Relaxed point defects in PtSnS (Pca21)

Each is one defect in a periodic cell, named by the atoms that it adds and removes. Nearby atoms may have rearranged, and its site needn't be the most stable one. Unless it was free, the lattice is the bulk crystal's, which may come from another functional.

One Pt vacancy (Pt15S16Sn16, charge +2), relaxed in r2SCAN:
47
Lattice="-6.1653 -6.1738 6.144 6.1653 -6.1738 6.144 -6.1653 6.1738 6.144" pbc="T T T"
Pt -0.053 -1.422 3.067
Sn -3.749 -2.3 3.765
S -0.726 -0.79 5.387
S -3.787 0.787 5.351
Pt 0.08 -4.752 6.144
Pt -2.962 -1.459 6.127
Pt -6.093 1.497 6.133
Sn -2.399 -3.981 6.824
Sn -2.403 2.292 6.793
Sn -5.503 4.047 6.774
Sn 3.457 -3.883 6.884
Sn 0.671 -2.262 6.851
Sn -5.352 -1.799 6.958
S -2.336 -6.959 8.445
S 3.836 -6.972 8.448
S -5.407 0.801 8.445
S -5.419 -5.388 8.466
S 0.728 -5.449 8.465
S -2.367 -0.82 8.452
Pt -0.01 -7.647 9.231
Pt -3.165 -4.769 9.238
Pt 3.025 -4.761 9.24
Pt -0.066 -1.489 9.231
Pt -9.251 1.42 9.239
Pt -3.16 1.422 9.194
Pt -6.256 -1.482 9.314
Sn -3.822 -8.429 9.864
Sn -6.857 -3.984 9.915
Sn -0.744 -3.935 9.906
Sn -3.799 -2.316 9.941
Sn -6.867 2.284 9.93
S -0.781 -0.71 11.447
S -0.731 -6.917 11.507
S -3.797 -5.43 11.548
S -3.808 0.716 11.496
S -9.954 0.768 11.496
S -6.875 -0.799 11.556
Pt -3.011 -7.626 12.254
Pt -6.124 -4.735 12.343
Pt -2.995 -1.482 12.275
Pt -9.194 -1.422 12.277
Sn -2.343 -3.927 13.006
Sn -5.4 -2.276 12.982
S -2.351 -6.973 14.616
S -5.379 -5.48 14.621
Sn -6.924 -3.931 15.74
Sn -3.81 -8.444 16.075

One Pt vacancy (Pt15S16Sn16, charge +4), loosely relaxed in r2SCAN:
47
Lattice="-6.1653 -6.1738 6.144 6.1653 -6.1738 6.144 -6.1653 6.1738 6.144" pbc="T T T"
Pt -0.054 -1.404 3.084
Sn -3.763 -2.28 3.774
S -0.731 -0.773 5.37
S -3.782 0.775 5.352
Pt 0.081 -4.747 6.148
Pt -2.954 -1.447 6.127
Pt -6.07 1.454 6.147
Sn -2.399 -3.961 6.832
Sn 0.663 -2.241 6.842
Sn -2.396 2.283 6.779
Sn -5.451 3.983 6.831
Sn 3.418 -3.874 6.891
Sn -5.343 -1.788 6.964
S -2.343 -6.953 8.449
S -2.374 -0.804 8.445
S 3.833 -6.972 8.452
S -5.399 -5.389 8.464
S 0.723 -5.434 8.461
S -5.42 0.813 8.456
Pt -0.019 -7.625 9.226
Pt -3.175 -4.754 9.242
Pt 3.004 -4.759 9.246
Pt -0.09 -1.449 9.234
Pt -3.164 1.424 9.197
Pt -6.272 -1.456 9.313
Sn -3.815 -8.421 9.883
Sn -6.864 -3.967 9.897
Sn -0.724 -3.957 9.925
Sn -3.814 -2.29 9.939
Sn -6.885 2.294 9.944
S -0.778 -0.915 11.437
S -0.733 -6.964 11.495
S -3.79 -5.425 11.54
S -9.929 0.746 11.488
S -3.814 0.713 11.485
S -6.88 -0.792 11.555
Pt -3.012 -7.611 12.27
Pt -6.097 -4.732 12.324
Pt -2.962 -1.459 12.29
Pt -9.19 -1.419 12.29
Sn -2.328 -3.948 13.01
Sn -5.403 -2.249 12.978
S -2.36 -6.978 14.62
S -5.349 -5.485 14.568
Pt -3.131 -4.753 15.4
Sn -6.923 -3.913 15.656
Sn -3.813 -8.435 16.081

One Pt vacancy (Pt15S16Sn16, charge -2), relaxed in r2SCAN:
47
Lattice="-6.1653 -6.1738 6.144 6.1653 -6.1738 6.144 -6.1653 6.1738 6.144" pbc="T T T"
Pt -0.048 -1.453 3.069
S 2.41 -5.357 5.399
S -0.763 -0.796 5.39
S -3.809 0.78 5.356
Pt 0.084 -4.707 6.138
Pt -3.098 -1.499 6.146
Pt -6.107 1.482 6.124
Sn -2.389 -3.965 6.804
Sn 0.723 -2.254 6.832
Sn -2.366 2.271 6.847
Sn -5.477 3.987 6.787
Sn -5.587 -2.309 6.866
S -2.342 -6.961 8.446
S 3.817 -6.961 8.448
S 0.762 -5.379 8.429
S -2.38 -0.786 8.436
S -5.47 0.761 8.431
S -5.394 -5.414 8.49
Pt -0.081 -7.673 9.217
Pt -3.136 -4.719 9.218
Pt 3.075 -4.7 9.16
Pt -6.235 -1.451 9.236
Pt -0.055 -1.473 9.212
Pt -3.15 1.451 9.192
Sn 2.332 -8.457 9.901
Sn -3.8 -8.441 9.885
Sn -6.839 -3.946 9.902
Sn -0.712 -3.92 9.888
Sn -3.812 -2.256 9.909
Sn -6.867 2.262 9.906
S -0.744 -6.92 11.522
S -3.818 -5.361 11.538
S -0.773 -0.769 11.473
S -9.954 0.759 11.489
S -6.869 -0.779 11.57
Pt -3.045 -7.587 12.256
Pt -6.126 -4.735 12.299
Pt -3.029 -1.468 12.28
Pt -9.184 -1.444 12.268
Sn -2.201 -9.987 12.937
Sn -2.354 -3.907 12.989
Sn -5.442 -2.28 13.007
S -2.364 -6.951 14.594
S -5.461 -5.385 14.619
Pt -3.114 -4.726 15.366
Sn -3.796 -8.439 16.048
Sn -6.913 -3.995 16.227

One Pt vacancy (Pt15S16Sn16, charge -4), relaxed in r2SCAN:
47
Lattice="-6.1653 -6.1738 6.144 6.1653 -6.1738 6.144 -6.1653 6.1738 6.144" pbc="T T T"
Pt -0.022 -1.451 3.068
S 2.325 -5.392 5.365
S -0.698 -0.757 5.369
S -3.822 0.757 5.427
Pt 0.036 -4.703 6.141
Pt -6.121 1.489 6.143
Pt -3.085 -1.471 6.177
Sn -2.407 -3.932 6.803
Sn -5.545 -2.436 6.794
Sn 0.736 -2.254 6.826
Sn -5.463 3.985 6.79
Sn -2.346 2.26 6.851
S 3.817 -6.95 8.446
S 0.752 -5.352 8.434
S -2.365 -0.778 8.443
S -5.474 0.766 8.433
S -2.346 -6.959 8.459
S -5.39 -5.412 8.489
Pt -0.083 -7.658 9.227
Pt -3.134 -4.71 9.216
Pt 3.033 -4.695 9.151
Pt -6.228 -1.459 9.171
Pt -0.051 -1.47 9.204
Pt -3.123 1.457 9.201
Sn -3.78 -8.45 9.905
Sn 2.335 -8.434 9.934
Sn -6.87 -3.93 9.868
Sn -0.718 -3.91 9.9
Sn -3.829 -2.249 9.895
Sn -6.88 2.267 9.903
Sn -0.704 -10.151 10.165
S -0.736 -6.917 11.53
S -3.813 -5.342 11.535
S -0.776 -0.776 11.471
S -9.963 0.761 11.487
S -6.899 -0.78 11.577
Pt -3.031 -7.631 12.275
Pt -6.097 -4.698 12.271
Pt -9.18 -1.456 12.264
Pt -3.04 -1.463 12.277
Sn -2.192 -10.095 12.906
Sn -2.366 -3.897 12.993
Sn -5.449 -2.258 13.016
S -2.36 -6.968 14.584
S -5.463 -5.368 14.617
Pt -3.125 -4.718 15.366
Sn -3.795 -8.447 16.038

One Pt vacancy (Pt15S16Sn16, charge +1, atomic moments summing to 0.7 μB), relaxed in r2SCAN:
47
Lattice="-6.1653 -6.1738 6.144 6.1653 -6.1738 6.144 -6.1653 6.1738 6.144" pbc="T T T"
Pt -0.059 -1.422 3.064
S -3.789 0.788 5.342
S -0.739 -0.8 5.396
Pt 0.074 -4.746 6.141
Pt -3.005 -1.472 6.126
Pt -6.097 1.5 6.13
Sn -2.395 -3.983 6.814
Sn 3.744 -3.882 6.815
Sn 0.711 -2.279 6.844
Sn -2.391 2.276 6.832
Sn -5.495 4.034 6.775
Sn -5.425 -1.986 6.897
S -2.343 -6.965 8.442
S 3.829 -6.964 8.438
S 0.737 -5.438 8.446
S -2.377 -0.812 8.443
S -5.424 0.79 8.442
S -5.417 -5.382 8.467
Pt -0.034 -7.647 9.245
Pt -3.161 -4.756 9.229
Pt 3.055 -4.739 9.195
Pt -0.061 -1.484 9.216
Pt -9.262 1.431 9.232
Pt -3.169 1.429 9.217
Pt -6.25 -1.481 9.279
Sn 2.399 -8.463 9.895
Sn -3.827 -8.424 9.88
Sn -6.853 -3.975 9.928
Sn -0.733 -3.931 9.893
Sn -3.801 -2.296 9.929
Sn -6.866 2.279 9.921
S -0.786 -0.732 11.437
S -0.743 -6.89 11.508
S -3.814 -5.4 11.547
S -6.874 -0.806 11.54
S -9.957 0.76 11.49
S -3.805 0.761 11.523
Pt -3.027 -7.604 12.261
Pt -6.126 -4.738 12.343
Pt -3.015 -1.47 12.275
Pt -9.19 -1.438 12.267
Sn -2.352 -3.916 12.998
Sn -5.422 -2.283 12.999
S -2.36 -6.963 14.602
S -5.43 -5.43 14.652
Sn -6.941 -3.939 15.996
Sn -3.802 -8.45 16.054

One Pt vacancy (Pt15S16Sn16, charge +3, atomic moments summing to 0.7 μB), relaxed in r2SCAN:
47
Lattice="-6.1653 -6.1738 6.144 6.1653 -6.1738 6.144 -6.1653 6.1738 6.144" pbc="T T T"
Pt -0.054 -1.409 3.069
Sn -3.756 -2.287 3.769
S -0.729 -0.784 5.377
S -3.786 0.783 5.353
Pt 0.081 -4.751 6.146
Pt -2.958 -1.452 6.128
Pt -6.083 1.475 6.143
Sn -2.389 -3.965 6.837
Sn 0.668 -2.251 6.848
Sn -2.399 2.283 6.788
Sn -5.489 4.024 6.784
Sn 3.434 -3.882 6.886
Sn -5.348 -1.791 6.96
S -2.334 -6.961 8.449
S 3.835 -6.966 8.448
S -5.399 -5.391 8.471
S 0.727 -5.442 8.464
S -2.373 -0.813 8.452
S -5.416 0.802 8.452
Pt -0.014 -7.64 9.228
Pt -3.16 -4.769 9.244
Pt 3.015 -4.761 9.242
Pt -0.079 -1.476 9.231
Pt -3.164 1.422 9.196
Pt -6.265 -1.472 9.314
Sn -3.822 -8.427 9.87
Sn -6.865 -3.978 9.903
Sn -0.725 -3.941 9.917
Sn -3.804 -2.307 9.941
Sn -6.877 2.287 9.935
S -0.779 -0.769 11.441
S -0.733 -6.938 11.502
S -3.793 -5.435 11.546
S -3.812 0.711 11.491
S -9.924 0.754 11.495
S -6.876 -0.798 11.557
Pt -3.012 -7.626 12.259
Pt -6.108 -4.738 12.331
Pt -2.986 -1.475 12.284
Pt -9.19 -1.42 12.283
Sn -2.334 -3.932 12.996
Sn -5.408 -2.267 12.984
S -2.357 -6.975 14.618
S -5.371 -5.477 14.605
Pt -3.114 -4.751 15.386
Sn -6.929 -3.92 15.711
Sn -3.813 -8.443 16.074

One Pt vacancy (Pt15S16Sn16, charge -1, atomic moments summing to 0.8 μB), loosely relaxed in r2SCAN:
47
Lattice="-6.1653 -6.1738 6.144 6.1653 -6.1738 6.144 -6.1653 6.1738 6.144" pbc="T T T"
Pt -0.053 -1.443 3.066
S -3.804 0.779 5.349
S 2.395 -5.37 5.398
S -0.761 -0.795 5.394
Pt 0.081 -4.719 6.14
Pt -3.079 -1.495 6.143
Pt -6.102 1.486 6.128
Sn -2.393 -3.973 6.813
Sn -5.559 -2.274 6.845
Sn 0.716 -2.26 6.834
Sn -2.378 2.27 6.843
Sn -5.482 4 6.782
S -2.343 -6.963 8.446
S 3.822 -6.958 8.445
S 0.749 -5.399 8.437
S -2.378 -0.795 8.437
S -5.45 0.766 8.435
S -5.403 -5.398 8.479
Pt -0.06 -7.658 9.232
Pt -3.146 -4.729 9.224
Pt 3.072 -4.71 9.168
Pt -6.231 -1.466 9.237
Pt -0.057 -1.479 9.213
Pt -3.155 1.448 9.209
Sn 2.361 -8.457 9.898
Sn -3.81 -8.427 9.889
Sn -6.841 -3.955 9.914
Sn -0.722 -3.924 9.894
Sn -3.804 -2.266 9.912
Sn -6.859 2.266 9.911
S -0.75 -6.911 11.517
S -3.82 -5.368 11.548
S -6.869 -0.791 11.549
S -0.776 -0.757 11.456
S -9.951 0.759 11.488
Pt -3.047 -7.589 12.264
Pt -6.128 -4.733 12.319
Pt -3.026 -1.461 12.28
Pt -9.185 -1.444 12.268
Sn -2.254 -10.004 12.937
Sn -2.354 -3.904 12.991
Sn -5.436 -2.278 13.004
S -2.361 -6.952 14.595
S -5.453 -5.396 14.64
Pt -3.102 -4.729 15.371
Sn -3.796 -8.442 16.048
Sn -6.922 -3.96 16.155

One Pt vacancy (Pt15S16Sn16, charge -3, atomic moments summing to 0.8 μB), relaxed in r2SCAN:
47
Lattice="-6.1653 -6.1738 6.144 6.1653 -6.1738 6.144 -6.1653 6.1738 6.144" pbc="T T T"
Pt -0.036 -1.45 3.071
S 2.369 -5.372 5.381
S -0.728 -0.776 5.382
S -3.816 0.768 5.396
Pt 0.061 -4.704 6.139
Pt -6.113 1.484 6.135
Pt -3.091 -1.484 6.16
Sn -2.398 -3.948 6.802
Sn -5.567 -2.38 6.828
Sn 0.73 -2.255 6.832
Sn -2.354 2.266 6.848
Sn -5.471 3.986 6.789
S 3.816 -6.953 8.449
S 0.756 -5.364 8.431
S -2.373 -0.781 8.438
S -5.472 0.762 8.433
S -2.343 -6.96 8.452
S -5.391 -5.413 8.489
Pt -0.082 -7.665 9.221
Pt -3.134 -4.714 9.217
Pt 3.049 -4.698 9.16
Pt -6.231 -1.456 9.202
Pt -0.055 -1.469 9.211
Pt -3.134 1.456 9.195
Sn -3.79 -8.444 9.893
Sn 2.334 -8.446 9.915
Sn -6.856 -3.94 9.885
Sn -0.714 -3.915 9.895
Sn -3.82 -2.252 9.902
Sn -6.872 2.264 9.903
Sn -0.724 -10.159 10.121
S -0.739 -6.921 11.525
S -3.813 -5.353 11.536
S -0.777 -0.771 11.475
S -9.959 0.76 11.488
S -6.884 -0.778 11.571
Pt -3.039 -7.61 12.265
Pt -6.11 -4.719 12.284
Pt -3.038 -1.463 12.281
Pt -9.181 -1.449 12.266
Sn -2.204 -10.041 12.928
Sn -2.36 -3.901 12.99
Sn -5.448 -2.27 13.01
S -2.361 -6.961 14.587
S -5.459 -5.377 14.617
Pt -3.117 -4.724 15.366
Sn -3.796 -8.442 16.042

One Sn vacancy (Pt16S16Sn15, charge +2), loosely relaxed in r2SCAN:
47
Lattice="-6.1653 -6.1738 6.144 6.1653 -6.1738 6.144 -6.1653 6.1738 6.144" pbc="T T T"
Pt -0.111 -1.437 3.071
Sn -3.782 -2.247 3.808
S -3.81 -5.393 5.374
S 2.343 -5.384 5.36
S -0.757 -0.821 5.377
S -3.8 0.816 5.36
Pt 0.057 -4.752 6.128
Pt -2.928 -1.369 6.146
Pt -6.121 1.407 6.134
Sn -2.354 -3.871 6.829
Sn 3.832 -3.926 6.824
Sn 0.756 -2.285 6.846
Sn -2.365 2.273 6.847
Sn -5.44 3.911 6.837
S -2.364 -6.922 8.449
S 3.793 -6.946 8.437
S 0.718 -5.407 8.442
S -5.48 -5.31 8.443
S -2.371 -0.746 8.45
S -5.426 0.758 8.408
Pt -3.174 -4.706 9.197
Pt 3.011 -4.693 9.2
Pt -0.084 -1.437 9.219
Pt -3.161 1.467 9.213
Pt -0.034 -7.64 9.276
Pt -6.302 -1.349 9.342
Sn -3.818 -8.412 9.897
Sn -0.744 -3.953 9.909
Sn -3.852 -2.227 9.886
Sn -6.887 2.224 9.885
Sn -6.916 -3.891 9.953
S -3.823 -5.401 11.493
S -6.904 -0.842 11.543
S -0.753 -0.772 11.48
S -0.589 -7.098 11.653
Pt 0.041 -11.06 12.245
Pt -2.967 -7.629 12.26
Pt -6.105 -4.745 12.303
Pt -9.183 -1.437 12.285
Pt -3.009 -1.444 12.264
Sn -2.366 -3.932 12.96
Sn -5.402 -2.294 13.044
S -2.368 -6.932 14.612
S -5.442 -5.397 14.585
Pt -3.157 -4.717 15.352
Sn -3.829 -8.415 16.049
Sn -6.905 -3.922 16.045

One Sn vacancy (Pt16S16Sn15, charge +4), loosely relaxed in r2SCAN:
47
Lattice="-6.1653 -6.1738 6.144 6.1653 -6.1738 6.144 -6.1653 6.1738 6.144" pbc="T T T"
Pt -0.124 -1.431 3.075
Sn -3.747 -2.252 3.814
S -3.805 -5.389 5.378
S -0.727 -0.827 5.369
S -3.779 0.8 5.361
Pt -6.101 -4.92 6.108
Pt 0.068 -4.768 6.14
Pt -2.864 -1.355 6.154
Pt -6.13 1.295 6.15
Sn -2.339 -3.877 6.835
Sn 3.849 -3.942 6.817
Sn -5.446 3.894 6.846
Sn 0.791 -2.3 6.856
Sn -2.358 2.266 6.856
S -2.377 -6.921 8.437
S 3.797 -6.941 8.429
S -5.478 -5.307 8.443
S -5.405 0.794 8.415
S 0.733 -5.409 8.453
S -2.369 -0.745 8.454
Pt -3.199 -4.711 9.208
Pt 3.004 -4.696 9.201
Pt -0.078 -1.442 9.221
Pt -3.162 1.459 9.214
Pt -0.042 -7.634 9.328
Pt -6.328 -1.321 9.352
Sn -3.829 -8.424 9.885
Sn -0.765 -3.933 9.868
Sn -3.868 -2.216 9.892
Sn -6.898 2.23 9.908
Sn -6.921 -3.898 9.962
S -0.758 -6.926 11.49
S -3.859 -5.396 11.493
S -0.748 -0.787 11.473
S -3.814 0.778 11.505
S -6.9 -0.839 11.56
Pt -2.933 -7.591 12.228
Pt -6.103 -4.752 12.306
Pt -9.181 -1.44 12.295
Pt -2.999 -1.443 12.267
Sn -2.375 -3.935 12.969
Sn -5.398 -2.295 13.054
S -2.366 -6.915 14.614
S -5.444 -5.411 14.586
Pt -3.159 -4.723 15.354
Sn -3.824 -8.412 16.05
Sn -6.904 -3.952 16.051

One Sn vacancy (Pt16S16Sn15, charge -2, atomic moments summing to 1.6 μB), relaxed in r2SCAN:
47
Lattice="-6.1653 -6.1738 6.144 6.1653 -6.1738 6.144 -6.1653 6.1738 6.144" pbc="T T T"
Pt -0.048 -1.452 3.068
Sn -3.835 -2.265 3.87
S -3.814 -5.396 5.374
S 2.369 -5.376 5.39
S -0.687 -0.762 5.355
S -3.801 0.771 5.387
Pt -6.075 -4.784 6.135
Pt 0.013 -4.713 6.145
Pt -6.141 1.418 6.138
Pt -2.978 -1.406 6.154
Sn -2.433 -3.849 6.832
Sn 0.735 -2.264 6.825
Sn -2.362 2.259 6.837
Sn -5.461 3.881 6.831
S -2.363 -6.951 8.448
S -5.448 -5.372 8.433
S 0.716 -5.396 8.448
S -2.363 -0.774 8.445
S -5.452 0.746 8.443
S 3.783 -6.97 8.464
Pt -3.148 -4.718 9.2
Pt 3.038 -4.716 9.207
Pt -0.063 -1.472 9.208
Pt -6.266 -1.418 9.231
Pt -3.131 1.461 9.222
Pt -0.059 -7.631 9.25
Sn -3.863 -2.251 9.848
Sn -3.79 -8.427 9.912
Sn -6.874 -3.878 9.889
Sn -0.735 -3.941 9.912
Sn -6.891 2.255 9.897
S -3.818 -5.39 11.512
S -0.743 -0.825 11.504
S -0.655 -7.045 11.608
S -6.922 -0.762 11.566
Pt -2.996 -7.631 12.277
Pt -6.106 -4.706 12.269
Pt -9.205 -1.455 12.287
Pt -3.045 -1.467 12.254
Sn -2.269 -10.065 12.985
Sn -2.38 -3.922 12.968
Sn -5.448 -2.253 13.009
S -2.359 -6.953 14.592
S -5.455 -5.383 14.591
Pt -3.156 -4.715 15.35
Sn -3.804 -8.437 16.044
Sn -6.876 -3.907 16.106

One Sn vacancy (Pt16S16Sn15, charge -4), loosely relaxed in r2SCAN:
47
Lattice="-6.1653 -6.1738 6.144 6.1653 -6.1738 6.144 -6.1653 6.1738 6.144" pbc="T T T"
Pt -0.021 -1.459 3.063
Sn -3.843 -2.264 3.895
S -0.638 -0.734 5.33
S -3.833 -5.391 5.387
S 2.366 -5.382 5.395
S -3.802 0.759 5.406
Pt -6.139 1.425 6.14
Pt -6.057 -4.788 6.168
Pt -0.002 -4.699 6.172
Pt -2.972 -1.407 6.159
Sn -2.455 -3.835 6.833
Sn 0.741 -2.255 6.806
Sn -2.352 2.261 6.835
Sn -5.482 3.884 6.815
S -5.442 -5.376 8.424
S -2.361 -0.784 8.426
S -5.462 0.725 8.433
S -2.369 -6.96 8.465
S 3.782 -6.974 8.464
S 0.714 -5.393 8.462
Pt -3.147 -4.719 9.204
Pt 3.041 -4.714 9.209
Pt -0.061 -1.499 9.19
Pt -6.261 -1.426 9.167
Pt -3.118 1.461 9.221
Pt -0.066 -7.638 9.258
Sn -3.896 -2.247 9.809
Sn -3.781 -8.438 9.925
Sn -0.742 -3.938 9.922
Sn -6.865 -3.85 9.862
Sn -6.88 2.248 9.907
S -3.806 -5.383 11.523
S -0.789 -0.889 11.465
S -0.646 -7.038 11.607
S -6.956 -0.729 11.619
Pt -3.069 -1.486 12.234
Pt -2.989 -7.637 12.281
Pt -6.099 -4.679 12.252
Pt -9.221 -1.458 12.301
Sn -2.231 -10.062 12.991
Sn -2.376 -3.914 12.976
Sn -5.474 -2.222 13.004
S -2.344 -6.968 14.583
S -5.454 -5.373 14.585
Pt -3.152 -4.71 15.354
Sn -3.798 -8.436 16.043
Sn -6.858 -3.917 16.148

One Sn vacancy (Pt16S16Sn15, charge +3, atomic moments summing to 0.8 μB), loosely relaxed in r2SCAN:
47
Lattice="-6.1653 -6.1738 6.144 6.1653 -6.1738 6.144 -6.1653 6.1738 6.144" pbc="T T T"
Pt -0.118 -1.438 3.071
Sn -3.755 -2.249 3.815
S -3.808 -5.386 5.378
S -0.73 -0.829 5.368
S -3.794 0.809 5.358
Pt -6.11 -4.915 6.111
Pt 0.06 -4.765 6.139
Pt -6.13 1.368 6.132
Pt -2.879 -1.36 6.151
Sn -2.344 -3.875 6.836
Sn 3.842 -3.943 6.826
Sn -2.368 2.266 6.848
Sn -5.443 3.9 6.838
Sn 0.777 -2.299 6.855
S -2.372 -6.925 8.446
S 3.796 -6.941 8.436
S 0.725 -5.41 8.45
S -5.473 -5.3 8.442
S -5.422 0.76 8.412
S -2.365 -0.747 8.452
Pt -3.181 -4.703 9.207
Pt 3.008 -4.691 9.203
Pt -0.078 -1.437 9.22
Pt -3.162 1.456 9.212
Pt -0.04 -7.645 9.302
Pt -6.308 -1.338 9.359
Sn -3.825 -8.424 9.889
Sn -0.748 -3.936 9.89
Sn -3.857 -2.222 9.889
Sn -6.886 2.219 9.896
Sn -6.918 -3.889 9.957
S -0.748 -6.937 11.511
S -3.839 -5.402 11.496
S -0.753 -0.781 11.471
S -3.821 0.784 11.505
S -6.903 -0.846 11.559
Pt -2.951 -7.618 12.246
Pt -6.106 -4.757 12.303
Pt -9.182 -1.437 12.296
Pt -3.007 -1.439 12.267
Sn -2.372 -3.927 12.966
Sn -5.401 -2.303 13.048
S -2.362 -6.922 14.618
S -5.437 -5.407 14.587
Pt -3.154 -4.719 15.355
Sn -3.821 -8.409 16.051
Sn -6.902 -3.949 16.052

One Sn vacancy (Pt16S16Sn15, charge +1, atomic moments summing to 0.7 μB), loosely relaxed in r2SCAN:
47
Lattice="-6.1653 -6.1738 6.144 6.1653 -6.1738 6.144 -6.1653 6.1738 6.144" pbc="T T T"
Pt -0.084 -1.431 3.071
Sn -3.804 -2.259 3.838
S 2.351 -5.382 5.369
S -0.727 -0.789 5.375
S -3.794 0.796 5.366
Pt -6.108 -4.859 6.099
Pt 0.041 -4.748 6.13
Pt -2.944 -1.391 6.139
Pt -6.122 1.41 6.124
Sn -2.388 -3.861 6.827
Sn 3.841 -3.922 6.827
Sn 0.737 -2.278 6.837
Sn -2.361 2.264 6.84
Sn -5.45 3.904 6.837
S -2.364 -6.927 8.447
S 0.72 -5.405 8.443
S -5.468 -5.315 8.437
S -2.376 -0.76 8.448
S -5.435 0.763 8.414
S 3.789 -6.951 8.46
Pt -3.165 -4.705 9.198
Pt 3.023 -4.699 9.206
Pt -0.08 -1.442 9.216
Pt -3.157 1.462 9.212
Pt -0.045 -7.636 9.274
Pt -6.293 -1.361 9.33
Sn -3.81 -8.418 9.899
Sn -6.902 -3.893 9.944
Sn -0.74 -3.946 9.901
Sn -3.84 -2.231 9.897
Sn -6.893 2.241 9.886
S -3.815 -5.404 11.499
S -6.903 -0.837 11.539
S -0.741 -0.771 11.487
S -9.966 0.771 11.505
S -0.627 -7.085 11.643
Pt -2.988 -7.638 12.266
Pt -6.094 -4.727 12.295
Pt -9.188 -1.445 12.285
Pt -3.018 -1.443 12.279
Sn -2.365 -3.928 12.953
Sn -5.408 -2.29 13.048
S -2.368 -6.932 14.607
S -5.446 -5.4 14.587
Pt -3.159 -4.715 15.341
Sn -3.825 -8.425 16.044
Sn -6.903 -3.92 16.048

One Sn vacancy (Pt16S16Sn15, charge -1, atomic moments summing to 0.8 μB), loosely relaxed in r2SCAN:
47
Lattice="-6.1653 -6.1738 6.144 6.1653 -6.1738 6.144 -6.1653 6.1738 6.144" pbc="T T T"
Pt -0.068 -1.456 3.072
Sn -3.823 -2.26 3.839
S -3.809 -5.393 5.37
S 2.369 -5.376 5.383
S -0.714 -0.782 5.369
S -3.799 0.795 5.371
Pt -6.092 -4.811 6.121
Pt 0.025 -4.72 6.143
Pt -2.975 -1.394 6.144
Pt -6.137 1.416 6.138
Sn -2.407 -3.855 6.829
Sn 3.878 -3.894 6.832
Sn 0.743 -2.272 6.834
Sn -2.364 2.267 6.839
Sn -5.452 3.884 6.838
S -5.454 -5.37 8.438
S 0.717 -5.401 8.446
S -2.366 -0.768 8.449
S -5.446 0.748 8.442
S 3.789 -6.961 8.455
S -2.359 -6.943 8.455
Pt -3.157 -4.709 9.195
Pt 3.036 -4.708 9.199
Pt -0.064 -1.465 9.21
Pt -3.138 1.463 9.217
Pt -0.054 -7.635 9.255
Pt -6.277 -1.411 9.255
Sn -3.797 -8.425 9.911
Sn -6.882 -3.883 9.902
Sn -0.735 -3.945 9.911
Sn -3.862 -2.245 9.867
Sn -6.891 2.244 9.896
S -3.82 -5.391 11.501
S -0.734 -0.808 11.506
S -0.639 -7.061 11.622
S -6.91 -0.774 11.564
Pt -2.993 -7.624 12.272
Pt -6.112 -4.72 12.276
Pt -3.039 -1.462 12.262
Pt -9.201 -1.445 12.291
Sn -2.378 -3.923 12.966
Sn -5.439 -2.267 13.016
S -2.365 -6.944 14.598
S -5.455 -5.391 14.59
Pt -3.158 -4.714 15.349
Sn -3.806 -8.432 16.048
Sn -6.884 -3.912 16.088

One Sn vacancy (Pt16S16Sn15, charge -3, atomic moments summing to 0.8 μB), loosely relaxed in r2SCAN:
47
Lattice="-6.1653 -6.1738 6.144 6.1653 -6.1738 6.144 -6.1653 6.1738 6.144" pbc="T T T"
Pt -0.046 -1.459 3.067
Sn -3.841 -2.266 3.877
S -0.675 -0.755 5.345
S -3.817 -5.392 5.378
S 2.366 -5.381 5.393
S -3.797 0.769 5.395
Pt -6.063 -4.796 6.149
Pt -6.138 1.419 6.14
Pt 0.009 -4.709 6.166
Pt -2.989 -1.411 6.161
Sn -2.438 -3.845 6.835
Sn 0.745 -2.263 6.814
Sn -2.359 2.266 6.839
Sn -5.475 3.889 6.82
S -5.445 -5.372 8.429
S -2.356 -0.775 8.436
S -5.451 0.738 8.436
S -2.372 -6.955 8.463
S 3.779 -6.971 8.463
S 0.72 -5.398 8.459
Pt -3.147 -4.715 9.203
Pt 3.046 -4.713 9.209
Pt -0.057 -1.483 9.195
Pt -6.253 -1.412 9.193
Pt -3.123 1.462 9.223
Pt -0.066 -7.637 9.25
Sn -3.882 -2.245 9.822
Sn -3.791 -8.432 9.923
Sn -0.736 -3.94 9.917
Sn -6.863 -3.85 9.874
Sn -6.881 2.243 9.907
S -3.818 -5.388 11.517
S -0.774 -0.86 11.478
S -0.651 -7.041 11.602
S -6.946 -0.741 11.606
Pt -3.062 -1.482 12.243
Pt -2.989 -7.632 12.281
Pt -6.114 -4.7 12.261
Pt -9.215 -1.453 12.3
Sn -2.249 -10.065 12.987
Sn -2.381 -3.921 12.968
Sn -5.469 -2.24 13.001
S -2.341 -6.963 14.585
S -5.449 -5.376 14.591
Pt -3.15 -4.713 15.35
Sn -3.793 -8.433 16.044
Sn -6.867 -3.913 16.127

One S vacancy (Pt16S15Sn16, charge +2), loosely relaxed in r2SCAN:
47
Lattice="-6.1653 -6.1738 6.144 6.1653 -6.1738 6.144 -6.1653 6.1738 6.144" pbc="T T T"
Pt -0.145 -1.522 3.128
Sn -3.774 -2.246 3.781
S -3.817 -5.393 5.422
S 2.351 -5.406 5.381
S -0.744 -0.818 5.388
S -3.802 0.776 5.372
Pt 0.076 -4.729 6.17
Pt -3.023 -1.452 6.159
Pt -6.109 1.456 6.158
Sn 3.825 -3.915 6.806
Sn -5.435 -2.306 6.812
Sn 0.733 -2.262 6.832
Sn -2.394 2.256 6.842
Sn -2.345 -3.907 6.879
Sn -5.467 3.949 6.875
S 3.843 -6.933 8.443
S -2.348 -0.778 8.439
S -5.421 0.774 8.439
S -2.433 -6.948 8.468
S 0.742 -5.389 8.455
Pt -0.046 -7.611 9.22
Pt 3.053 -4.717 9.204
Pt -6.187 -1.457 9.193
Pt -0.055 -1.435 9.196
Pt -3.156 1.441 9.22
Pt -3.029 -4.727 9.283
Sn -3.857 -8.448 9.938
Sn -0.622 -3.87 9.933
Sn -3.758 -2.27 9.914
Sn -6.898 2.145 9.944
Sn -6.98 -3.794 10.013
S -0.719 -6.955 11.535
S -3.799 -5.414 11.505
S -6.893 -0.801 11.528
S -0.731 -0.763 11.498
Pt 0.047 -10.915 12.182
Pt -3.027 -7.629 12.289
Pt -6.102 -4.733 12.267
Pt -9.202 -1.454 12.291
Pt -3.022 -1.437 12.288
Sn -2.363 -3.903 12.974
Sn -5.427 -2.256 12.989
S -2.341 -6.938 14.586
S -5.427 -5.389 14.584
Pt -3.154 -4.714 15.353
Sn -3.794 -8.399 16.042
Sn -6.929 -3.877 15.966
